Relaxed point defects in AlIn3O6 (R3)

Each is one defect in a periodic cell, named by the atoms that it adds and removes. Nearby atoms may have rearranged, and its site needn't be the most stable one. Unless it was free, the lattice is the bulk crystal's, which may come from another functional.

In in place of one O atom (Al8In25O47, charge +1), loosely relaxed in r2SCAN:
80
Lattice="-5.3265 -9.2257 0 -10.6529 0 0 -5.3265 -3.0752 -9.3805" pbc="T T T"
Al -10.613 -9.111 -9.152
Al -15.971 -9.215 -9.119
Al -13.256 -4.677 -9.093
Al -8.053 -4.614 -9.092
In -5.423 -2.939 -8.807
O -9.514 -10.306 -8.304
O -12.593 -3.087 -8.26
O -15.004 -10.533 -8.172
O -17.593 -9.36 -8.201
O -12.249 -9.424 -8.197
O -15.294 -7.733 -8.176
O -9.956 -7.615 -8.238
O -12.273 -6.002 -8.205
O -6.985 -5.917 -8.167
O -9.675 -4.807 -8.198
O -7.518 -3.067 -8.219
O -14.845 -4.992 -8.141
In -7.996 -7.665 -7.467
In -13.293 -7.714 -7.445
In -10.597 -3.069 -7.447
In -18.569 -10.693 -6.772
In -13.141 -10.845 -6.655
In -15.97 -6.216 -6.661
In -10.642 -6.157 -6.669
In -4.498 -3.334 -6.491
O -16.763 -11.065 -5.768
O -13.91 -9.069 -5.754
O -17.156 -7.67 -5.756
O -8.698 -9.035 -5.742
O -11.781 -7.645 -5.714
O -14.08 -6.457 -5.733
O -8.767 -6.45 -5.73
O -11.268 -4.41 -5.708
O -9.096 -3.022 -5.717
O -6.073 -1.912 -5.459
O -5.923 -4.538 -5.416
In -15.907 -9.253 -5.217
In -10.643 -9.241 -4.973
In -8.004 -4.651 -4.986
In -13.244 -4.583 -4.986
Al -13.288 -7.68 -4.463
Al -7.988 -7.717 -4.451
Al -10.613 -3.086 -4.448
Al -5.509 -3.064 -4.027
O -7.015 -9.087 -3.591
O -14.993 -7.836 -3.609
O -9.956 -1.53 -3.582
O -12.348 -9.009 -3.451
O -9.64 -7.886 -3.499
O -7.326 -6.209 -3.466
O -12.646 -6.136 -3.517
O -9.657 -4.426 -3.486
O -12.25 -3.222 -3.456
O -4.654 -1.569 -3.393
O -4.337 -4.3 -3.349
O -7.109 -3.282 -3.344
In -10.653 -6.153 -2.778
In -5.319 -6.107 -2.809
In -8.037 -1.494 -2.699
In -2.651 -1.538 -2.718
In -15.994 -9.195 -2.286
In -10.662 -9.207 -1.953
In -13.286 -4.589 -1.955
In -8.026 -4.621 -1.923
O -14.509 -6.073 -1.162
O -8.789 -9.507 -1.077
O -11.342 -7.45 -1.054
O -14.271 -9.447 -0.983
O -6.027 -7.603 -0.987
O -9.187 -6.083 -1.038
O -11.438 -4.876 -1.035
O -6.131 -4.898 -1.049
O -8.692 -2.836 -1.037
O -3.297 -2.834 -1.002
O -6.524 -1.468 -1.044
O -11.702 -1.349 -0.943
In -13.297 -7.637 -0.389
In -8.075 -7.665 -0.319
In -10.641 -3.094 -0.299
In -5.311 -3.057 -0.348

In in place of one O atom (Al8In25O47, charge +3), loosely relaxed in r2SCAN:
80
Lattice="-5.3265 -9.2257 0 -10.6529 0 0 -5.3265 -3.0752 -9.3805" pbc="T T T"
Al -15.971 -9.216 -9.115
Al -10.65 -9.174 -9.112
Al -13.255 -4.629 -9.082
Al -8.057 -4.634 -9.101
In -5.44 -3.048 -9.023
O -9.698 -10.638 -8.181
O -14.98 -10.54 -8.162
O -17.637 -9.361 -8.209
O -12.278 -9.443 -8.205
O -15.304 -7.671 -8.173
O -9.978 -7.688 -8.204
O -12.317 -5.966 -8.175
O -6.961 -5.912 -8.196
O -9.662 -4.824 -8.188
O -12.602 -3.057 -8.233
O -7.35 -3.11 -8.208
O -14.967 -4.639 -8.09
In -8.002 -7.625 -7.465
In -13.289 -7.713 -7.443
In -10.588 -3.084 -7.447
In -13.15 -10.841 -6.66
In -18.453 -10.631 -6.692
In -15.987 -6.151 -6.646
In -10.645 -6.153 -6.647
In -4.419 -3.169 -6.441
O -16.678 -11.052 -5.761
O -13.889 -9.045 -5.763
O -8.716 -9.012 -5.776
O -17.155 -7.65 -5.774
O -14.085 -6.394 -5.754
O -11.79 -7.626 -5.702
O -8.766 -6.436 -5.731
O -11.294 -4.391 -5.715
O -9.073 -3.043 -5.746
O -6.001 -1.911 -5.572
O -5.906 -4.441 -5.49
In -15.878 -9.211 -5.252
In -10.644 -9.224 -4.971
In -7.988 -4.65 -4.976
In -13.218 -4.631 -4.931
Al -13.279 -7.682 -4.455
Al -7.99 -7.706 -4.459
Al -10.594 -3.083 -4.447
Al -5.511 -3.083 -4.043
O -7.035 -9.117 -3.643
O -14.99 -7.811 -3.63
O -9.916 -1.536 -3.599
O -12.338 -9.024 -3.458
O -9.63 -7.894 -3.49
O -12.656 -6.16 -3.475
O -7.314 -6.195 -3.477
O -9.657 -4.42 -3.474
O -12.269 -3.24 -3.478
O -4.311 -4.34 -3.407
O -4.673 -1.583 -3.413
O -7.105 -3.27 -3.347
In -10.644 -6.162 -2.766
In -5.326 -6.122 -2.77
In -2.671 -1.558 -2.735
In -8.028 -1.492 -2.681
In -16.006 -9.204 -2.385
In -10.647 -9.219 -1.949
In -13.319 -4.629 -1.921
In -8.03 -4.601 -1.912
O -8.769 -9.521 -1.044
O -14.29 -9.431 -1
O -6.049 -7.623 -1.034
O -11.319 -7.471 -1.029
O -14.524 -6.13 -1.036
O -9.189 -6.061 -1.02
O -11.465 -4.914 -1.033
O -6.13 -4.914 -1.044
O -3.323 -2.859 -1.004
O -8.714 -2.814 -0.955
O -6.53 -1.461 -1.026
O -11.7 -1.398 -1.021
In -13.27 -7.673 -0.359
In -8.083 -7.66 -0.331
In -10.673 -3.139 -0.34
In -5.334 -3.078 -0.316

In in place of one O atom (Al8In25O47, charge +5), loosely relaxed in r2SCAN:
80
Lattice="-5.3265 -9.2257 0 -10.6529 0 0 -5.3265 -3.0752 -9.3805" pbc="T T T"
In -15.958 -3.085 -9.333
Al -15.942 -9.219 -9.104
Al -10.646 -9.149 -9.085
Al -8.024 -4.645 -9.055
Al -13.221 -4.641 -9.035
O -12.272 -9.452 -8.191
O -17.63 -9.36 -8.234
O -15.287 -7.677 -8.151
O -9.967 -7.689 -8.174
O -6.919 -5.904 -8.187
O -12.653 -3.035 -8.206
O -9.752 -10.719 -8.1
O -14.959 -10.562 -8.136
O -12.282 -5.958 -8.15
O -9.621 -4.818 -8.15
O -7.116 -3.129 -8.116
O -14.954 -4.556 -8.041
In -7.988 -7.618 -7.462
In -10.622 -3.107 -7.456
In -13.262 -7.692 -7.442
In -18.541 -10.654 -6.82
In -5.313 -3.071 -6.807
In -13.292 -10.77 -6.642
In -15.95 -6.162 -6.633
In -10.631 -6.163 -6.623
O -16.788 -11.089 -5.8
O -8.743 -9.081 -5.805
O -13.941 -8.993 -5.763
O -17.176 -7.631 -5.79
O -14.061 -6.352 -5.769
O -9.093 -3.075 -5.766
O -11.806 -7.621 -5.686
O -8.769 -6.456 -5.707
O -11.331 -4.4 -5.721
In -15.95 -9.241 -5.387
O -5.882 -4.453 -5.405
O -6.137 -1.848 -5.419
In -10.637 -9.176 -4.923
In -13.183 -4.73 -4.854
In -8.019 -4.662 -4.916
Al -10.617 -3.094 -4.459
Al -13.283 -7.701 -4.434
Al -7.981 -7.7 -4.447
Al -5.484 -3.085 -3.969
O -7.059 -9.14 -3.7
O -15.008 -7.745 -3.693
O -9.882 -1.539 -3.696
O -9.596 -7.907 -3.457
O -7.312 -6.187 -3.463
O -9.67 -4.406 -3.453
O -12.298 -3.255 -3.517
O -12.323 -9.022 -3.437
O -12.648 -6.211 -3.404
O -4.249 -4.336 -3.437
O -4.625 -1.589 -3.406
O -7.086 -3.289 -3.293
In -5.327 -6.107 -2.751
In -10.612 -6.173 -2.745
In -2.635 -1.564 -2.708
In -8.007 -1.495 -2.684
In -15.988 -9.187 -2.567
In -10.583 -9.248 -1.917
In -13.312 -4.632 -1.878
In -8.019 -4.578 -1.864
O -14.219 -9.371 -1.131
O -6.04 -7.617 -1.104
O -11.639 -1.445 -1.129
O -8.693 -9.517 -0.953
O -11.229 -7.497 -1.001
O -14.521 -6.142 -0.98
O -9.159 -6.043 -0.987
O -11.452 -4.938 -1.029
O -6.104 -4.904 -1.023
O -3.298 -2.856 -0.978
O -6.498 -1.446 -0.983
O -8.707 -2.774 -0.908
In -13.19 -7.656 -0.453
In -8.034 -7.634 -0.327
In -10.663 -3.172 -0.337
In -5.306 -3.068 -0.284

In in place of one O atom (Al8In25O47, charge -1), loosely relaxed in r2SCAN:
80
Lattice="-5.3265 -9.2257 0 -10.6529 0 0 -5.3265 -3.0752 -9.3805" pbc="T T T"
Al -10.672 -9.182 -9.192
Al -13.334 -4.6 -9.246
Al -15.986 -9.228 -9.138
Al -7.982 -4.599 -9.107
O -9.673 -10.507 -8.295
O -14.98 -10.546 -8.183
O -17.64 -9.425 -8.194
O -12.275 -9.437 -8.19
O -15.355 -7.705 -8.212
O -9.971 -7.675 -8.246
O -6.984 -5.916 -8.17
O -9.631 -4.814 -8.218
O -12.619 -3.138 -8.235
O -7.333 -3.08 -8.161
O -12.419 -5.955 -8.126
O -14.923 -4.795 -8.146
In -13.385 -7.828 -7.456
In -7.955 -7.678 -7.512
In -5.317 -3.021 -7.484
In -10.612 -3.072 -7.443
In -13.269 -10.799 -6.654
In -18.708 -10.659 -6.715
In -10.529 -6.246 -6.687
In -16.051 -6.139 -6.644
In -13.191 -4.915 -6.377
O -16.738 -11.083 -5.754
O -8.747 -8.876 -5.776
O -17.142 -7.675 -5.753
O -11.831 -7.613 -5.754
O -14.225 -6.659 -5.78
O -8.683 -6.409 -5.767
O -11.106 -4.471 -5.773
O -11.392 -11.049 -5.68
O -13.97 -9.114 -5.679
O -5.963 -4.329 -5.663
O -9.095 -2.99 -5.69
In -15.965 -9.255 -5.028
In -10.663 -9.194 -4.964
In -7.998 -4.619 -5.026
In -13.666 -3.102 -4.725
Al -7.973 -7.664 -4.461
Al -13.332 -7.648 -4.42
Al -10.577 -3.116 -4.437
Al -5.647 -2.997 -4.24
O -12.353 -8.973 -3.479
O -6.989 -8.949 -3.499
O -14.988 -7.86 -3.5
O -9.626 -7.849 -3.492
O -12.682 -6.215 -3.451
O -7.305 -6.125 -3.527
O -9.634 -4.453 -3.493
O -10.009 -1.526 -3.5
O -4.504 -4.189 -3.386
O -7.19 -3.234 -3.448
O -4.888 -1.502 -3.383
O -12.064 -3.268 -3.309
In -10.699 -6.145 -2.79
In -5.321 -6.107 -2.799
In -8.054 -1.449 -2.776
In -2.673 -1.408 -2.667
In -13.285 -4.628 -2.088
In -15.996 -9.165 -1.989
In -10.709 -9.196 -1.934
In -8.045 -4.614 -1.947
O -6.053 -7.416 -1.072
O -14.515 -6.031 -1.095
O -14.13 -9.471 -1.047
O -8.827 -9.484 -0.994
O -11.36 -7.472 -1.006
O -9.182 -6.104 -1.036
O -11.477 -4.916 -1.015
O -6.173 -4.837 -1.023
O -3.283 -2.867 -1.03
O -8.735 -2.832 -1.046
O -6.527 -1.511 -1.035
O -11.803 -1.387 -0.964
In -13.341 -7.641 -0.373
In -10.697 -3.084 -0.36
In -5.268 -3.053 -0.383
In -7.996 -7.676 -0.319

In in place of one O atom (Al8In25O47, charge -3), loosely relaxed in r2SCAN:
80
Lattice="-5.3265 -9.2257 0 -10.6529 0 0 -5.3265 -3.0752 -9.3805" pbc="T T T"
Al -10.615 -9.185 -9.159
Al -15.941 -9.272 -9.096
Al -13.356 -4.635 -9.079
Al -7.946 -4.638 -9.149
O -12.258 -9.428 -8.254
O -17.633 -9.419 -8.194
O -15.376 -7.764 -8.208
O -9.99 -7.646 -8.232
O -12.31 -5.968 -8.218
O -7.025 -5.995 -8.222
O -9.586 -4.764 -8.194
O -7.228 -3.101 -8.227
O -14.891 -10.57 -8.132
O -9.655 -10.417 -8.135
O -14.963 -5.072 -8.096
O -12.667 -3.103 -8.091
In -13.336 -7.704 -7.678
In -5.168 -3.137 -7.712
In -8.025 -7.714 -7.473
In -10.645 -3.046 -7.492
In -13.22 -10.759 -6.678
In -10.641 -6.137 -6.724
In -18.684 -10.69 -6.645
In -16.045 -6.194 -6.646
O -14.068 -6.273 -5.977
O -14.011 -8.938 -5.868
O -11.826 -7.623 -5.878
O -14.53 -3.006 -5.852
O -16.796 -11.044 -5.791
O -17.2 -7.695 -5.783
O -8.792 -6.431 -5.767
O -11.29 -4.377 -5.783
O -6.035 -4.375 -5.841
O -11.435 -11.005 -5.674
O -8.779 -8.994 -5.673
O -9.114 -2.963 -5.686
In -7.979 -4.641 -5.086
In -13.294 -4.507 -5.145
In -15.958 -9.26 -5.041
Al -13.368 -7.426 -4.86
In -10.76 -9.175 -4.804
Al -7.98 -7.705 -4.454
Al -10.681 -3.111 -4.485
Al -5.305 -3.098 -4.54
O -14.992 -7.681 -3.828
O -12.597 -6.041 -3.709
O -7.301 -6.187 -3.559
O -4.309 -4.44 -3.614
O -12.332 -3.282 -3.574
O -6.962 -9.012 -3.51
O -9.662 -4.429 -3.518
O -6.885 -3.491 -3.542
O -4.575 -1.658 -3.502
O -10.221 -1.62 -3.519
O -9.522 -7.81 -3.436
In -8.098 -1.898 -2.983
In -5.316 -6.132 -2.784
In -2.586 -1.535 -2.799
In -12.982 -8.634 -2.73
In -10.658 -6.201 -2.721
In -13.322 -4.606 -2.072
In -15.878 -9.294 -1.958
In -7.973 -4.695 -2.016
In -10.541 -9.321 -1.867
O -5.97 -7.478 -1.108
O -11.465 -4.931 -1.098
O -6.131 -4.881 -1.05
O -8.682 -2.907 -1.066
O -3.349 -2.869 -1.072
O -11.811 -1.543 -1.064
O -8.679 -9.524 -1.026
O -9.087 -6.06 -0.972
O -3.845 -5.979 -1.035
O -11.118 -7.504 -0.875
O -6.511 -1.445 -0.878
In -5.318 -3.059 -0.369
In -13.327 -7.694 -0.303
In -7.928 -7.697 -0.347
In -10.65 -3.135 -0.335
O -9.288 -0.291 -0.319

In in place of one O atom (Al8In25O47, charge +2, atomic moments summing to 0.8 μB), loosely relaxed in r2SCAN:
80
Lattice="-5.3265 -9.2257 0 -10.6529 0 0 -5.3265 -3.0752 -9.3805" pbc="T T T"
Al -15.969 -9.214 -9.118
Al -10.633 -9.146 -9.142
Al -13.251 -4.65 -9.094
Al -8.05 -4.623 -9.095
In -5.412 -3 -8.902
O -9.602 -10.468 -8.269
O -12.597 -3.072 -8.253
O -14.99 -10.537 -8.166
O -17.618 -9.36 -8.21
O -12.262 -9.435 -8.2
O -15.297 -7.695 -8.178
O -9.968 -7.657 -8.224
O -12.3 -5.982 -8.19
O -6.973 -5.916 -8.182
O -9.665 -4.814 -8.191
O -7.414 -3.091 -8.208
O -14.92 -4.803 -8.136
In -7.999 -7.643 -7.466
In -13.29 -7.717 -7.444
In -10.596 -3.076 -7.445
In -13.142 -10.843 -6.654
In -18.523 -10.665 -6.743
In -15.982 -6.189 -6.652
In -10.644 -6.157 -6.659
In -4.458 -3.274 -6.438
O -16.734 -11.062 -5.765
O -13.904 -9.058 -5.758
O -8.709 -9.023 -5.761
O -17.157 -7.666 -5.765
O -11.788 -7.636 -5.71
O -14.083 -6.427 -5.749
O -8.766 -6.443 -5.732
O -11.278 -4.403 -5.71
O -9.087 -3.028 -5.729
O -6.032 -1.916 -5.511
O -5.92 -4.501 -5.45
In -15.898 -9.24 -5.234
In -10.643 -9.232 -4.971
In -13.228 -4.612 -4.955
In -8 -4.649 -4.98
Al -13.286 -7.683 -4.462
Al -7.989 -7.713 -4.455
Al -10.607 -3.084 -4.446
Al -5.511 -3.068 -4.025
O -7.027 -9.101 -3.615
O -14.993 -7.823 -3.622
O -9.942 -1.531 -3.589
O -12.345 -9.017 -3.455
O -9.635 -7.89 -3.495
O -12.652 -6.15 -3.497
O -7.322 -6.202 -3.472
O -9.658 -4.422 -3.48
O -12.258 -3.231 -3.462
O -4.326 -4.317 -3.376
O -4.662 -1.572 -3.398
O -7.111 -3.273 -3.346
In -10.647 -6.158 -2.773
In -5.323 -6.111 -2.793
In -8.037 -1.491 -2.691
In -2.659 -1.547 -2.724
In -16.003 -9.193 -2.331
In -10.651 -9.212 -1.95
In -13.3 -4.606 -1.938
In -8.03 -4.611 -1.918
O -8.777 -9.513 -1.053
O -14.515 -6.094 -1.106
O -14.282 -9.437 -0.99
O -6.035 -7.611 -1.007
O -11.327 -7.46 -1.043
O -9.185 -6.073 -1.026
O -11.448 -4.894 -1.035
O -6.133 -4.904 -1.048
O -8.7 -2.825 -0.996
O -3.308 -2.844 -1.001
O -6.525 -1.465 -1.038
O -11.696 -1.365 -0.974
In -13.282 -7.651 -0.384
In -8.073 -7.663 -0.322
In -10.657 -3.114 -0.323
In -5.321 -3.068 -0.33

In in place of one O atom (Al8In25O47, charge +4, atomic moments summing to 0.8 μB), loosely relaxed in r2SCAN:
80
Lattice="-5.3265 -9.2257 0 -10.6529 0 0 -5.3265 -3.0752 -9.3805" pbc="T T T"
Al -15.963 -9.214 -9.118
Al -10.661 -9.167 -9.116
Al -13.255 -4.638 -9.06
Al -8.06 -4.633 -9.093
In -5.444 -3.064 -9.093
O -14.983 -10.541 -8.152
O -12.276 -9.445 -8.204
O -17.646 -9.338 -8.242
O -15.301 -7.668 -8.172
O -9.984 -7.692 -8.2
O -12.315 -5.966 -8.162
O -6.949 -5.902 -8.203
O -9.66 -4.823 -8.177
O -7.324 -3.113 -8.199
O -12.645 -3.048 -8.172
O -9.701 -10.68 -8.141
O -14.955 -4.617 -8.065
In -8.007 -7.601 -7.478
In -13.286 -7.714 -7.441
In -10.591 -3.087 -7.444
In -13.156 -10.84 -6.667
In -18.433 -10.583 -6.74
In -15.988 -6.159 -6.646
In -10.644 -6.157 -6.641
In -4.542 -3.12 -6.533
O -16.703 -11.06 -5.764
O -13.883 -9.047 -5.762
O -8.728 -9.027 -5.786
O -17.16 -7.664 -5.79
O -14.088 -6.384 -5.753
O -11.796 -7.618 -5.69
O -8.761 -6.437 -5.733
O -11.311 -4.392 -5.716
O -9.075 -3.044 -5.745
O -5.985 -1.903 -5.554
O -5.882 -4.428 -5.495
In -15.875 -9.221 -5.272
In -10.644 -9.203 -4.953
In -7.987 -4.647 -4.971
In -13.195 -4.694 -4.89
Al -7.982 -7.705 -4.461
Al -13.276 -7.702 -4.445
Al -10.599 -3.086 -4.444
Al -5.507 -3.076 -4.022
O -7.04 -9.119 -3.655
O -14.991 -7.804 -3.643
O -9.915 -1.538 -3.612
O -9.618 -7.894 -3.485
O -7.302 -6.186 -3.49
O -9.658 -4.42 -3.473
O -12.288 -3.247 -3.5
O -12.335 -9.037 -3.449
O -12.657 -6.19 -3.442
O -4.282 -4.337 -3.446
O -4.661 -1.584 -3.41
O -7.102 -3.267 -3.341
In -10.633 -6.168 -2.761
In -5.321 -6.118 -2.773
In -2.663 -1.557 -2.728
In -8.034 -1.493 -2.664
In -16.007 -9.196 -2.415
In -10.635 -9.227 -1.941
In -13.322 -4.63 -1.899
In -8.029 -4.599 -1.908
O -6.122 -4.906 -1.054
O -11.69 -1.414 -1.053
O -8.758 -9.524 -1.031
O -14.292 -9.422 -1.009
O -6.048 -7.613 -1.039
O -11.305 -7.484 -1.014
O -14.531 -6.137 -1.023
O -9.182 -6.059 -1.016
O -11.458 -4.92 -1.046
O -3.328 -2.861 -0.998
O -6.533 -1.441 -0.993
O -8.712 -2.809 -0.938
In -13.262 -7.679 -0.388
In -8.082 -7.66 -0.328
In -10.674 -3.151 -0.349
In -5.339 -3.072 -0.305

In in place of one O atom (Al8In25O47, charge -2, atomic moments summing to 0.7 μB), loosely relaxed in r2SCAN:
80
Lattice="-5.3265 -9.2257 0 -10.6529 0 0 -5.3265 -3.0752 -9.3805" pbc="T T T"
Al -15.932 -9.269 -9.091
Al -10.62 -9.177 -9.15
Al -13.361 -4.632 -9.094
Al -7.954 -4.638 -9.145
O -12.267 -9.419 -8.254
O -17.622 -9.42 -8.179
O -15.36 -7.756 -8.216
O -9.985 -7.638 -8.229
O -12.306 -5.964 -8.241
O -7.03 -6 -8.223
O -9.604 -4.758 -8.203
O -7.232 -3.097 -8.227
O -14.887 -10.571 -8.13
O -9.653 -10.408 -8.12
O -14.965 -5.069 -8.11
O -12.66 -3.109 -8.098
In -13.331 -7.695 -7.689
In -5.17 -3.135 -7.704
In -8.022 -7.717 -7.466
In -10.645 -3.041 -7.481
In -13.219 -10.76 -6.679
In -16.046 -6.183 -6.671
In -10.639 -6.142 -6.731
In -18.686 -10.701 -6.63
O -14.076 -6.277 -5.984
O -14.021 -8.942 -5.868
O -11.83 -7.626 -5.888
O -16.804 -11.055 -5.781
O -17.172 -7.685 -5.77
O -8.785 -6.432 -5.769
O -11.302 -4.398 -5.777
O -6.037 -4.379 -5.84
O -14.526 -3.013 -5.838
O -11.433 -11.004 -5.677
O -8.756 -8.991 -5.671
O -9.122 -2.971 -5.685
In -7.976 -4.644 -5.085
In -13.303 -4.526 -5.132
In -15.958 -9.27 -5.038
Al -13.379 -7.441 -4.892
In -10.743 -9.173 -4.826
Al -7.96 -7.7 -4.451
Al -10.693 -3.125 -4.483
Al -5.31 -3.099 -4.538
O -14.943 -7.703 -3.798
O -12.607 -6.109 -3.697
O -7.282 -6.179 -3.56
O -4.311 -4.454 -3.611
O -12.343 -3.309 -3.568
O -6.953 -9.019 -3.503
O -9.658 -4.432 -3.52
O -6.897 -3.463 -3.542
O -10.24 -1.625 -3.518
O -4.577 -1.649 -3.497
O -9.508 -7.809 -3.435
In -8.109 -1.854 -3.016
In -5.312 -6.138 -2.772
In -2.586 -1.548 -2.791
In -13.007 -8.6 -2.71
In -10.647 -6.199 -2.719
In -13.325 -4.609 -2.056
In -7.966 -4.682 -2.017
In -15.899 -9.309 -1.94
In -10.525 -9.3 -1.887
O -5.974 -7.473 -1.106
O -11.464 -4.936 -1.097
O -6.131 -4.872 -1.051
O -8.686 -2.891 -1.088
O -3.361 -2.868 -1.074
O -11.824 -1.559 -1.059
O -8.679 -9.522 -1.029
O -9.081 -6.052 -0.98
O -3.853 -5.981 -1.036
O -11.104 -7.507 -0.871
O -6.521 -1.437 -0.931
In -5.327 -3.045 -0.376
In -13.326 -7.685 -0.271
In -7.931 -7.694 -0.345
In -10.648 -3.136 -0.343
O -9.296 -0.277 -0.317
